Relaxed structures from a DFT study of ClF3 adsorbed on chlorinated rutile TiO2(110), with 2.6 terminal Cl and 2.6 bridging Cl per nm²

They can include metastable forms and reference structures, such as a clean host or a free molecule. Learned potentials proposed many of the starting structures, and made any amorphous part.

A slab (Cl7F3H12O75Ti36), relaxed in r2SCAN+rVV10 with the first 54 atoms held:
133
Lattice="10.9719 0 0 3.3121 10.4601 0 0 0 32" pbc="T T F"
H 0.694 0.504 5
H 3.074 2.247 5
H 5.455 3.991 5
H 7.835 5.734 5
H 10.216 7.477 5
H 12.597 9.221 5
H 6.2 1.511 5.433
O 2.484 1.582 5.391
O 4.865 3.325 5.391
H 8.581 3.255 5.433
H 10.962 4.998 5.433
O 7.245 5.068 5.391
H 2.371 6.741 5.433
O 9.626 6.812 5.391
H 4.751 8.485 5.433
O 12.007 8.555 5.391
H 7.132 10.228 5.433
O 3.415 10.299 5.391
O 6.676 0.872 6.001
O 9.057 2.615 6.001
O 11.438 4.358 6.001
O 2.846 6.102 6.001
O 5.227 7.845 6.001
O 7.608 9.588 6.001
Ti 0 0 7.27
Ti 5.486 0 7.27
O 9.032 0.152 7.27
O 4.321 1.591 7.27
Ti 2.381 1.743 7.27
Ti 7.867 1.743 7.27
O 11.413 1.895 7.27
O 6.701 3.335 7.27
Ti 4.761 3.487 7.27
Ti 10.247 3.487 7.27
O 2.821 3.639 7.27
O 9.082 5.078 7.27
Ti 1.656 5.23 7.27
Ti 7.142 5.23 7.27
O 5.202 5.382 7.27
O 11.463 6.821 7.27
Ti 4.037 6.973 7.27
Ti 9.523 6.973 7.27
O 7.583 7.125 7.27
O 2.871 8.565 7.27
Ti 6.417 8.717 7.27
Ti 11.903 8.717 7.27
O 9.963 8.869 7.27
O 5.252 10.308 7.27
O 6.676 0.872 8.538
O 9.057 2.615 8.538
O 11.438 4.358 8.538
O 2.846 6.102 8.538
O 5.227 7.845 8.538
O 7.608 9.588 8.538
O 0.033 0.001 9.261
O 2.422 1.745 9.292
O 4.781 3.469 9.299
O 7.167 5.218 9.301
O 9.526 6.954 9.296
O 11.905 8.696 9.265
Ti 13.114 9.572 10.35
O 8.633 0.708 10.517
Ti 1.296 0.922 10.502
O 11.001 2.451 10.53
O 2.421 4.204 10.539
Ti 5.95 4.334 10.455
O 4.8 5.946 10.532
O 11.895 6.246 10.53
O 7.179 7.687 10.54
Ti 10.652 7.767 10.547
O 3.3 7.994 10.524
O 9.565 9.434 10.536
Ti 7.613 9.582 10.525
O 5.685 9.73 10.538
Ti 6.696 0.851 10.572
O 4.767 1.011 10.568
Ti 9.078 2.612 10.551
O 7.14 2.751 10.556
Ti 11.46 4.349 10.597
O 9.503 4.485 10.555
Ti 2.861 6.096 10.556
Ti 8.343 6.097 10.598
Ti 3.596 2.618 10.672
Ti 5.238 7.83 10.653
O 2.383 1.726 11.817
O 4.792 3.496 11.836
O 7.157 5.227 11.85
O 9.543 6.963 11.825
O 11.933 8.726 11.772
O 14.275 10.441 11.767
O 11.456 4.362 12.499
O 2.863 6.11 12.497
O 5.235 7.828 12.549
O 7.61 9.555 12.497
O 6.732 0.861 12.567
O 9.076 2.587 12.568
Ti 11.901 8.726 13.55
Ti 3.325 10.452 13.537
Ti 7.892 1.76 13.689
Ti 7.133 5.238 13.718
O 4.327 1.568 13.785
O 11.415 1.855 13.812
O 6.744 3.32 13.816
Ti 4.763 3.443 13.836
O 2.84 3.593 13.806
O 5.241 5.378 13.844
Ti 3.935 6.903 13.818
O 11.5 6.865 13.842
Ti 6.49 8.727 13.812
O 10.004 8.872 13.807
O 5.218 10.28 13.803
O 9.059 0.124 13.877
Ti 10.385 3.598 13.864
O 9.098 5.086 13.885
O 7.603 7.105 13.865
O 2.859 8.582 13.866
Ti 8.701 10.387 13.864
Ti 2.354 1.713 14.031
Ti 1.707 5.217 13.957
Ti 9.579 6.971 14.06
O 11.487 4.364 15.032
O 2.886 6.072 15.025
O 7.595 9.57 14.989
Cl 6.647 0.823 15.645
Cl 9.171 2.568 15.634
F 4.761 3.415 15.683
Cl 5.19 7.92 15.661
Cl 2.322 1.646 16.236
Cl 9.696 7.116 16.262
Cl 7.164 5.157 16.356
Cl 5.044 4.962 17.241
F 3.467 4.809 17.904
F 5.409 6.109 18.331

A slab (Cl7F3H12O75Ti36), relaxed in r2SCAN+rVV10 with the first 54 atoms held:
133
Lattice="10.9719 0 0 3.3121 10.4601 0 0 0 32" pbc="T T F"
H 0.694 0.504 5
H 3.074 2.247 5
H 5.455 3.991 5
H 7.835 5.734 5
H 10.216 7.477 5
H 12.597 9.221 5
H 6.2 1.511 5.433
O 2.484 1.582 5.391
O 4.865 3.325 5.391
H 8.581 3.255 5.433
H 10.962 4.998 5.433
O 7.245 5.068 5.391
H 2.371 6.741 5.433
O 9.626 6.812 5.391
H 4.751 8.485 5.433
O 12.007 8.555 5.391
H 7.132 10.228 5.433
O 3.415 10.299 5.391
O 6.676 0.872 6.001
O 9.057 2.615 6.001
O 11.438 4.358 6.001
O 2.846 6.102 6.001
O 5.227 7.845 6.001
O 7.608 9.588 6.001
Ti 0 0 7.27
Ti 5.486 0 7.27
O 9.032 0.152 7.27
O 4.321 1.591 7.27
Ti 2.381 1.743 7.27
Ti 7.867 1.743 7.27
O 11.413 1.895 7.27
O 6.701 3.335 7.27
Ti 4.761 3.487 7.27
Ti 10.247 3.487 7.27
O 2.821 3.639 7.27
O 9.082 5.078 7.27
Ti 1.656 5.23 7.27
Ti 7.142 5.23 7.27
O 5.202 5.382 7.27
O 11.463 6.821 7.27
Ti 4.037 6.973 7.27
Ti 9.523 6.973 7.27
O 7.583 7.125 7.27
O 2.871 8.565 7.27
Ti 6.417 8.717 7.27
Ti 11.903 8.717 7.27
O 9.963 8.869 7.27
O 5.252 10.308 7.27
O 6.676 0.872 8.538
O 9.057 2.615 8.538
O 11.438 4.358 8.538
O 2.846 6.102 8.538
O 5.227 7.845 8.538
O 7.608 9.588 8.538
O 0.038 0.007 9.283
O 2.392 1.726 9.308
O 4.772 3.461 9.287
O 7.162 5.217 9.277
O 9.546 6.968 9.271
O 11.926 8.715 9.284
Ti 5.956 4.344 10.433
O 8.624 0.712 10.533
Ti 1.25 0.895 10.511
O 11.003 2.455 10.547
Ti 9.064 2.638 10.546
O 7.14 2.756 10.546
O 2.417 4.197 10.529
O 9.506 4.49 10.541
O 4.804 5.945 10.526
Ti 8.405 6.154 10.544
O 11.898 6.246 10.523
O 7.181 7.688 10.529
Ti 10.721 7.808 10.502
O 3.301 7.988 10.537
O 9.567 9.44 10.531
Ti 7.608 9.599 10.53
Ti 13.167 9.619 10.475
Ti 6.705 0.84 10.57
O 4.758 1.009 10.557
Ti 3.646 2.651 10.644
Ti 11.474 4.335 10.591
Ti 2.858 6.105 10.557
Ti 5.245 7.826 10.649
O 5.689 9.734 10.553
O 4.788 3.489 11.819
O 7.169 5.218 11.775
O 9.544 6.968 11.791
O 11.914 8.71 11.785
O 14.272 10.446 11.824
O 2.401 1.74 11.86
O 11.464 4.367 12.503
O 2.853 6.08 12.495
O 5.235 7.831 12.541
O 7.622 9.562 12.503
O 6.694 0.876 12.567
O 9.076 2.589 12.566
Ti 7.17 5.216 13.551
Ti 11.887 8.726 13.565
Ti 7.904 1.727 13.67
O 9.008 0.121 13.819
Ti 2.385 1.764 13.753
O 6.746 3.34 13.824
O 9.086 5.079 13.83
O 5.268 5.39 13.787
Ti 3.945 6.883 13.803
O 7.583 7.078 13.833
O 2.837 8.537 13.811
Ti 6.485 8.727 13.809
O 9.986 8.853 13.83
O 5.253 10.286 13.784
Ti 3.353 10.41 13.794
O 4.348 1.598 13.873
O 11.447 1.881 13.852
O 2.858 3.603 13.859
Ti 10.398 3.583 13.854
O 11.475 6.859 13.884
Ti 8.694 10.395 13.887
Ti 4.806 3.505 14.013
Ti 1.684 5.249 13.97
Ti 9.541 6.968 14.058
O 11.475 4.362 15.039
O 2.885 6.083 15.019
O 7.589 9.554 14.996
Cl 9.065 2.68 15.622
Cl 5.24 7.82 15.649
Cl 6.69 0.768 15.65
F 14.218 10.364 15.671
Cl 4.93 3.699 16.223
Cl 2.526 1.575 16.302
Cl 9.487 6.972 16.268
Cl 0.508 1.161 17.364
F 10.004 0.853 18.174
F 0.999 2.118 18.586

A slab (Cl7F3H12O75Ti36), relaxed in r2SCAN+rVV10 with the first 54 atoms held:
133
Lattice="10.9719 0 0 3.3121 10.4601 0 0 0 32" pbc="T T F"
H 0.694 0.504 5
H 3.074 2.247 5
H 5.455 3.991 5
H 7.835 5.734 5
H 10.216 7.477 5
H 12.597 9.221 5
H 6.2 1.511 5.433
O 2.484 1.582 5.391
O 4.865 3.325 5.391
H 8.581 3.255 5.433
H 10.962 4.998 5.433
O 7.245 5.068 5.391
H 2.371 6.741 5.433
O 9.626 6.812 5.391
H 4.751 8.485 5.433
O 12.007 8.555 5.391
H 7.132 10.228 5.433
O 3.415 10.299 5.391
O 6.676 0.872 6.001
O 9.057 2.615 6.001
O 11.438 4.358 6.001
O 2.846 6.102 6.001
O 5.227 7.845 6.001
O 7.608 9.588 6.001
Ti 0 0 7.27
Ti 5.486 0 7.27
O 9.032 0.152 7.27
O 4.321 1.591 7.27
Ti 2.381 1.743 7.27
Ti 7.867 1.743 7.27
O 11.413 1.895 7.27
O 6.701 3.335 7.27
Ti 4.761 3.487 7.27
Ti 10.247 3.487 7.27
O 2.821 3.639 7.27
O 9.082 5.078 7.27
Ti 1.656 5.23 7.27
Ti 7.142 5.23 7.27
O 5.202 5.382 7.27
O 11.463 6.821 7.27
Ti 4.037 6.973 7.27
Ti 9.523 6.973 7.27
O 7.583 7.125 7.27
O 2.871 8.565 7.27
Ti 6.417 8.717 7.27
Ti 11.903 8.717 7.27
O 9.963 8.869 7.27
O 5.252 10.308 7.27
O 6.676 0.872 8.538
O 9.057 2.615 8.538
O 11.438 4.358 8.538
O 2.846 6.102 8.538
O 5.227 7.845 8.538
O 7.608 9.588 8.538
O 2.419 1.743 9.295
O 4.767 3.455 9.294
O 7.164 5.215 9.273
O 9.56 6.978 9.293
O 11.905 8.7 9.286
O 3.336 10.453 9.27
Ti 5.912 4.311 10.444
Ti 13.092 9.554 10.396
O 8.627 0.713 10.529
Ti 1.284 0.917 10.472
O 10.999 2.452 10.529
Ti 9.077 2.617 10.526
O 7.139 2.749 10.546
O 2.418 4.201 10.537
O 9.507 4.488 10.539
O 4.801 5.944 10.524
Ti 2.86 6.093 10.545
Ti 8.385 6.125 10.456
O 11.896 6.244 10.545
O 7.183 7.69 10.521
O 3.302 7.989 10.539
Ti 7.607 9.58 10.503
O 5.688 9.729 10.537
Ti 6.696 0.854 10.564
O 4.767 1.007 10.575
Ti 11.467 4.35 10.593
O 9.563 9.439 10.557
Ti 3.6 2.615 10.735
Ti 5.24 7.828 10.659
Ti 10.701 7.807 10.678
O 10.967 0.002 11.767
O 2.385 1.716 11.842
O 4.802 3.497 11.838
O 7.167 5.215 11.769
O 9.517 6.957 11.822
O 11.933 8.728 11.837
O 11.469 4.349 12.502
O 2.859 6.082 12.495
O 5.249 7.829 12.542
O 7.591 9.554 12.499
O 6.724 0.874 12.593
O 9.071 2.593 12.561
Ti 7.155 5.219 13.532
Ti 3.325 10.451 13.527
Ti 7.924 1.766 13.671
O 11.421 1.865 13.828
O 9.081 5.065 13.832
O 5.261 5.389 13.794
O 11.456 6.833 13.827
Ti 3.939 6.892 13.785
O 7.57 7.074 13.836
O 2.91 8.588 13.797
Ti 11.905 8.697 13.758
O 9.986 8.869 13.825
O 5.221 10.267 13.818
Ti 8.68 10.35 13.78
O 9.067 0.163 13.886
O 4.367 1.589 13.878
O 6.753 3.332 13.857
O 2.858 3.589 13.871
Ti 10.421 3.575 13.858
Ti 6.454 8.725 13.869
Ti 2.386 1.716 14.033
Ti 4.788 3.498 14.025
Ti 1.704 5.23 13.963
Ti 9.521 6.934 14.031
O 11.479 4.367 15.038
O 2.871 6.109 15.011
O 7.607 9.557 14.981
Cl 6.607 0.82 15.743
Cl 9.106 2.648 15.651
Cl 5.229 7.82 15.681
F 12.014 8.662 15.721
Cl 2.268 1.581 16.242
Cl 4.883 3.697 16.236
Cl 9.453 6.947 16.249
Cl 11.618 10.034 17.141
F 12.743 9.25 18.059
F 8.019 0.674 18.325

A slab (Cl7F3H12O75Ti36), relaxed in r2SCAN+rVV10 with the first 54 atoms held:
133
Lattice="10.9719 0 0 3.3121 10.4601 0 0 0 32" pbc="T T F"
H 0.694 0.504 5
H 3.074 2.247 5
H 5.455 3.991 5
H 7.835 5.734 5
H 10.216 7.477 5
H 12.597 9.221 5
H 6.2 1.511 5.433
O 2.484 1.582 5.391
O 4.865 3.325 5.391
H 8.581 3.255 5.433
H 10.962 4.998 5.433
O 7.245 5.068 5.391
H 2.371 6.741 5.433
O 9.626 6.812 5.391
H 4.751 8.485 5.433
O 12.007 8.555 5.391
H 7.132 10.228 5.433
O 3.415 10.299 5.391
O 6.676 0.872 6.001
O 9.057 2.615 6.001
O 11.438 4.358 6.001
O 2.846 6.102 6.001
O 5.227 7.845 6.001
O 7.608 9.588 6.001
Ti 0 0 7.27
Ti 5.486 0 7.27
O 9.032 0.152 7.27
O 4.321 1.591 7.27
Ti 2.381 1.743 7.27
Ti 7.867 1.743 7.27
O 11.413 1.895 7.27
O 6.701 3.335 7.27
Ti 4.761 3.487 7.27
Ti 10.247 3.487 7.27
O 2.821 3.639 7.27
O 9.082 5.078 7.27
Ti 1.656 5.23 7.27
Ti 7.142 5.23 7.27
O 5.202 5.382 7.27
O 11.463 6.821 7.27
Ti 4.037 6.973 7.27
Ti 9.523 6.973 7.27
O 7.583 7.125 7.27
O 2.871 8.565 7.27
Ti 6.417 8.717 7.27
Ti 11.903 8.717 7.27
O 9.963 8.869 7.27
O 5.252 10.308 7.27
O 6.676 0.872 8.538
O 9.057 2.615 8.538
O 11.438 4.358 8.538
O 2.846 6.102 8.538
O 5.227 7.845 8.538
O 7.608 9.588 8.538
O 2.424 1.747 9.295
O 4.768 3.459 9.296
O 7.161 5.213 9.27
O 9.558 6.977 9.286
O 11.906 8.7 9.294
O 3.333 10.452 9.274
Ti 8.366 6.104 10.39
Ti 13.104 9.565 10.444
O 8.629 0.713 10.533
Ti 1.286 0.905 10.459
O 10.998 2.451 10.527
O 7.137 2.752 10.546
O 2.417 4.202 10.539
Ti 5.893 4.295 10.477
O 9.505 4.494 10.538
O 4.801 5.944 10.524
O 11.89 6.245 10.539
O 7.188 7.686 10.523
O 3.305 7.991 10.535
Ti 7.623 9.57 10.532
O 5.689 9.729 10.536
Ti 6.683 0.867 10.57
O 4.765 1.008 10.572
Ti 9.084 2.605 10.552
Ti 11.457 4.353 10.59
Ti 2.866 6.087 10.552
Ti 10.775 7.858 10.635
O 9.565 9.435 10.551
Ti 3.583 2.609 10.73
Ti 5.239 7.833 10.651
O 2.377 1.717 11.835
O 4.797 3.498 11.84
O 7.168 5.231 11.768
O 9.524 6.956 11.826
O 11.933 8.717 11.832
O 3.319 10.458 11.768
O 11.462 4.348 12.497
O 2.857 6.091 12.49
O 5.247 7.83 12.54
O 7.604 9.561 12.508
O 6.712 0.879 12.579
O 9.065 2.595 12.564
Ti 7.151 5.226 13.533
Ti 3.336 10.449 13.536
Ti 7.882 1.766 13.686
Ti 9.562 6.946 13.702
O 11.414 1.863 13.822
O 6.745 3.345 13.849
O 9.078 5.066 13.815
O 5.253 5.391 13.8
O 11.447 6.828 13.841
Ti 3.933 6.906 13.802
O 2.903 8.591 13.81
Ti 6.481 8.725 13.829
O 9.977 8.852 13.8
O 5.225 10.274 13.817
O 9.076 0.161 13.852
O 4.342 1.599 13.873
O 2.854 3.597 13.867
Ti 10.399 3.57 13.862
Ti 1.704 5.214 13.939
O 7.582 7.078 13.854
Ti 11.9 8.752 13.898
Ti 8.689 10.398 13.877
Ti 2.379 1.713 14.038
Ti 4.78 3.511 14.041
O 11.473 4.377 15.032
O 2.856 6.106 15.005
O 7.592 9.559 15.001
Cl 6.682 0.782 15.643
Cl 9.115 2.645 15.648
Cl 5.224 7.826 15.666
F 11.977 8.687 15.739
Cl 2.253 1.6 16.244
Cl 4.884 3.686 16.245
Cl 9.361 6.967 16.278
Cl 11.52 6.897 17.111
F 13.09 6.853 17.762
F 11.107 5.605 17.993

A slab (Cl7F3H12O75Ti36), relaxed in r2SCAN+rVV10 with the first 54 atoms held:
133
Lattice="10.9719 0 0 3.3121 10.4601 0 0 0 32" pbc="T T F"
H 0.694 0.504 5
H 3.074 2.247 5
H 5.455 3.991 5
H 7.835 5.734 5
H 10.216 7.477 5
H 12.597 9.221 5
H 6.2 1.511 5.433
O 2.484 1.582 5.391
O 4.865 3.325 5.391
H 8.581 3.255 5.433
H 10.962 4.998 5.433
O 7.245 5.068 5.391
H 2.371 6.741 5.433
O 9.626 6.812 5.391
H 4.751 8.485 5.433
O 12.007 8.555 5.391
H 7.132 10.228 5.433
O 3.415 10.299 5.391
O 6.676 0.872 6.001
O 9.057 2.615 6.001
O 11.438 4.358 6.001
O 2.846 6.102 6.001
O 5.227 7.845 6.001
O 7.608 9.588 6.001
Ti 0 0 7.27
Ti 5.486 0 7.27
O 9.032 0.152 7.27
O 4.321 1.591 7.27
Ti 2.381 1.743 7.27
Ti 7.867 1.743 7.27
O 11.413 1.895 7.27
O 6.701 3.335 7.27
Ti 4.761 3.487 7.27
Ti 10.247 3.487 7.27
O 2.821 3.639 7.27
O 9.082 5.078 7.27
Ti 1.656 5.23 7.27
Ti 7.142 5.23 7.27
O 5.202 5.382 7.27
O 11.463 6.821 7.27
Ti 4.037 6.973 7.27
Ti 9.523 6.973 7.27
O 7.583 7.125 7.27
O 2.871 8.565 7.27
Ti 6.417 8.717 7.27
Ti 11.903 8.717 7.27
O 9.963 8.869 7.27
O 5.252 10.308 7.27
O 6.676 0.872 8.538
O 9.057 2.615 8.538
O 11.438 4.358 8.538
O 2.846 6.102 8.538
O 5.227 7.845 8.538
O 7.608 9.588 8.538
O 2.419 1.743 9.295
O 4.767 3.455 9.293
O 7.164 5.216 9.273
O 9.56 6.979 9.293
O 11.905 8.7 9.287
O 3.335 10.453 9.27
Ti 5.911 4.311 10.445
Ti 13.091 9.555 10.398
O 8.627 0.714 10.531
Ti 1.283 0.917 10.47
O 10.999 2.452 10.529
Ti 9.077 2.62 10.525
O 7.139 2.749 10.545
O 2.418 4.201 10.537
O 9.507 4.489 10.538
O 4.801 5.944 10.524
Ti 2.86 6.093 10.545
Ti 8.383 6.126 10.455
O 11.895 6.244 10.546
O 7.183 7.69 10.522
O 3.301 7.989 10.539
Ti 7.607 9.581 10.504
O 5.689 9.729 10.536
Ti 6.697 0.853 10.565
O 4.766 1.007 10.575
Ti 11.467 4.35 10.594
O 9.563 9.439 10.556
Ti 3.599 2.614 10.734
Ti 5.24 7.829 10.659
Ti 10.703 7.808 10.68
O -0.001 -0.001 11.766
O 2.384 1.716 11.841
O 4.801 3.498 11.837
O 7.168 5.214 11.769
O 9.517 6.959 11.826
O 11.931 8.728 11.839
O 11.469 4.349 12.502
O 2.859 6.082 12.495
O 5.248 7.83 12.542
O 7.592 9.553 12.5
O 6.721 0.874 12.592
O 9.07 2.599 12.558
Ti 7.154 5.216 13.532
Ti 3.327 10.448 13.527
Ti 7.928 1.764 13.667
O 11.421 1.864 13.825
O 9.081 5.062 13.83
O 5.261 5.39 13.791
O 11.456 6.834 13.826
Ti 3.938 6.894 13.786
O 7.572 7.073 13.836
O 2.908 8.588 13.799
Ti 11.902 8.703 13.765
O 9.987 8.871 13.839
O 5.223 10.267 13.819
Ti 8.675 10.356 13.782
O 9.067 0.167 13.867
O 4.364 1.59 13.873
O 6.752 3.332 13.858
O 2.858 3.59 13.869
Ti 10.421 3.574 13.86
Ti 6.457 8.721 13.868
Ti 2.384 1.716 14.032
Ti 4.787 3.501 14.023
Ti 1.704 5.23 13.962
Ti 9.525 6.93 14.022
O 11.479 4.367 15.039
O 2.871 6.108 15.011
O 7.606 9.556 14.983
Cl 9.111 2.631 15.649
Cl 6.594 0.84 15.736
Cl 5.232 7.817 15.681
F 12.041 8.7 15.722
Cl 2.27 1.585 16.241
Cl 4.878 3.703 16.235
Cl 9.457 6.92 16.247
Cl 11.236 9.773 17.238
F 12.092 8.784 18.239
F 7.313 0.164 18.5

A slab (Cl7F3H12O75Ti36), relaxed in r2SCAN+rVV10 with the first 54 atoms held:
133
Lattice="10.9719 0 0 3.3121 10.4601 0 0 0 32" pbc="T T F"
H 0.694 0.504 5
H 3.074 2.247 5
H 5.455 3.991 5
H 7.835 5.734 5
H 10.216 7.477 5
H 12.597 9.221 5
H 6.2 1.511 5.433
O 2.484 1.582 5.391
O 4.865 3.325 5.391
H 8.581 3.255 5.433
H 10.962 4.998 5.433
O 7.245 5.068 5.391
H 2.371 6.741 5.433
O 9.626 6.812 5.391
H 4.751 8.485 5.433
O 12.007 8.555 5.391
H 7.132 10.228 5.433
O 3.415 10.299 5.391
O 6.676 0.872 6.001
O 9.057 2.615 6.001
O 11.438 4.358 6.001
O 2.846 6.102 6.001
O 5.227 7.845 6.001
O 7.608 9.588 6.001
Ti 0 0 7.27
Ti 5.486 0 7.27
O 9.032 0.152 7.27
O 4.321 1.591 7.27
Ti 2.381 1.743 7.27
Ti 7.867 1.743 7.27
O 11.413 1.895 7.27
O 6.701 3.335 7.27
Ti 4.761 3.487 7.27
Ti 10.247 3.487 7.27
O 2.821 3.639 7.27
O 9.082 5.078 7.27
Ti 1.656 5.23 7.27
Ti 7.142 5.23 7.27
O 5.202 5.382 7.27
O 11.463 6.821 7.27
Ti 4.037 6.973 7.27
Ti 9.523 6.973 7.27
O 7.583 7.125 7.27
O 2.871 8.565 7.27
Ti 6.417 8.717 7.27
Ti 11.903 8.717 7.27
O 9.963 8.869 7.27
O 5.252 10.308 7.27
O 6.676 0.872 8.538
O 9.057 2.615 8.538
O 11.438 4.358 8.538
O 2.846 6.102 8.538
O 5.227 7.845 8.538
O 7.608 9.588 8.538
O 2.424 1.747 9.295
O 4.768 3.459 9.296
O 7.161 5.213 9.27
O 9.558 6.977 9.286
O 11.906 8.7 9.294
O 3.333 10.452 9.274
Ti 8.366 6.105 10.39
Ti 13.106 9.562 10.444
O 8.629 0.714 10.533
Ti 1.284 0.908 10.459
O 10.998 2.452 10.528
O 7.137 2.752 10.547
O 2.418 4.202 10.539
Ti 5.893 4.293 10.477
O 9.505 4.494 10.539
O 4.801 5.944 10.524
O 11.89 6.245 10.54
O 7.189 7.686 10.523
O 3.305 7.991 10.535
Ti 7.62 9.571 10.532
O 5.689 9.729 10.537
Ti 6.684 0.864 10.57
O 4.766 1.008 10.573
Ti 9.083 2.604 10.552
Ti 11.455 4.355 10.59
Ti 2.867 6.083 10.552
Ti 10.776 7.858 10.636
O 9.565 9.435 10.552
Ti 3.583 2.608 10.73
Ti 5.239 7.833 10.652
O 2.378 1.718 11.836
O 4.798 3.498 11.84
O 7.168 5.231 11.768
O 9.525 6.956 11.825
O 11.933 8.718 11.831
O 3.319 10.459 11.769
O 11.462 4.348 12.498
O 2.857 6.091 12.491
O 5.247 7.83 12.541
O 7.604 9.56 12.509
O 6.712 0.879 12.579
O 9.065 2.595 12.565
Ti 7.151 5.226 13.533
Ti 3.336 10.45 13.536
Ti 7.881 1.767 13.686
Ti 9.564 6.944 13.701
O 11.414 1.863 13.824
O 6.745 3.345 13.85
O 9.078 5.066 13.815
O 5.253 5.391 13.801
O 11.447 6.828 13.841
Ti 3.932 6.907 13.803
O 2.903 8.591 13.811
Ti 6.482 8.724 13.829
O 9.977 8.852 13.801
O 5.225 10.273 13.817
O 9.076 0.161 13.853
O 4.342 1.599 13.874
O 2.854 3.597 13.868
Ti 10.4 3.569 13.863
Ti 1.705 5.213 13.939
O 7.582 7.078 13.855
Ti 11.899 8.754 13.902
Ti 8.689 10.399 13.878
Ti 2.38 1.712 14.038
Ti 4.78 3.513 14.043
O 11.473 4.377 15.033
O 2.856 6.105 15.005
O 7.593 9.559 15.002
Cl 6.682 0.782 15.644
Cl 9.115 2.646 15.649
Cl 5.225 7.826 15.667
F 11.976 8.684 15.74
Cl 2.253 1.6 16.244
Cl 4.883 3.686 16.247
Cl 9.361 6.968 16.279
Cl 11.517 6.896 17.114
F 13.085 6.847 17.77
F 11.1 5.606 17.996
